Relaxed surfaces of CaPdAlSi2 (I-4m2)

Miller indices refer to the conventional cell with roughly a = 4.1 Å, c = 10.6 Å. A slab's termination, or an adsorbate's site, needn't be the most stable one. Unless it was free, the lattice is the bulk crystal's, which may come from another functional.

A (112) slab (3 Al, 3 Ca, 3 Pd and 6 Si atoms), relaxed in r2SCAN:
15
Lattice="5.7764 0 0 0 5.9989 0 0 0 21.2147" pbc="T T F"
Si 0.052 3.409 7.483
Ca 2.86 4.511 7.971
Al 4.255 1.557 8.084
Pd 1.462 1.545 8.305
Si 5.733 5.547 8.461
Si 2.929 2.143 10.139
Al 1.355 0.218 10.607
Pd 4.494 0.218 10.607
Ca 0.002 3.218 10.607
Si 2.929 4.293 11.076
Si 5.733 0.889 12.754
Pd 1.462 4.891 12.91
Al 4.255 4.878 13.131
Ca 2.86 1.924 13.244
Si 0.052 3.027 13.732

A (112) slab with O added as an adsorbate (3 Al, 3 Ca, 1 O, 3 Pd and 6 Si atoms), relaxed in r2SCAN with the first 9 atoms held:
16
Lattice="5.7764 0 0 0 5.9989 0 0 0 21.2147" pbc="T T F"
Si 0.052 3.409 6.233
Ca 2.86 4.511 6.721
Al 4.255 1.557 6.834
Pd 1.462 1.545 7.055
Si 5.733 5.547 7.211
Si 2.929 2.143 8.889
Al 1.355 0.218 9.357
Pd 4.494 0.218 9.357
Ca 0.002 3.218 9.357
Si 2.943 4.291 9.834
Si 5.684 0.792 11.561
Pd 1.393 4.867 11.648
Al 3.97 4.994 12.045
Ca 2.867 1.96 12.068
Si 0.11 3.02 12.456
O 4.355 3.487 12.983

A (112) slab with O added as an adsorbate (3 Al, 3 Ca, 1 O, 3 Pd and 6 Si atoms), relaxed in r2SCAN with the first 9 atoms held:
16
Lattice="5.7764 0 0 0 5.9989 0 0 0 21.2147" pbc="T T F"
Si 0.052 3.409 6.233
Ca 2.86 4.511 6.721
Al 4.255 1.557 6.834
Pd 1.462 1.545 7.055
Si 5.733 5.547 7.211
Si 2.929 2.143 8.889
Al 1.355 0.218 9.357
Pd 4.494 0.218 9.357
Ca 0.002 3.218 9.357
Si 2.913 4.3 9.821
Pd 1.239 4.896 11.525
Si 5.622 0.908 11.636
Al 4.209 4.671 11.886
Ca 2.755 1.871 12.078
O 4.28 0.313 12.542
Si 0.047 3.043 12.609
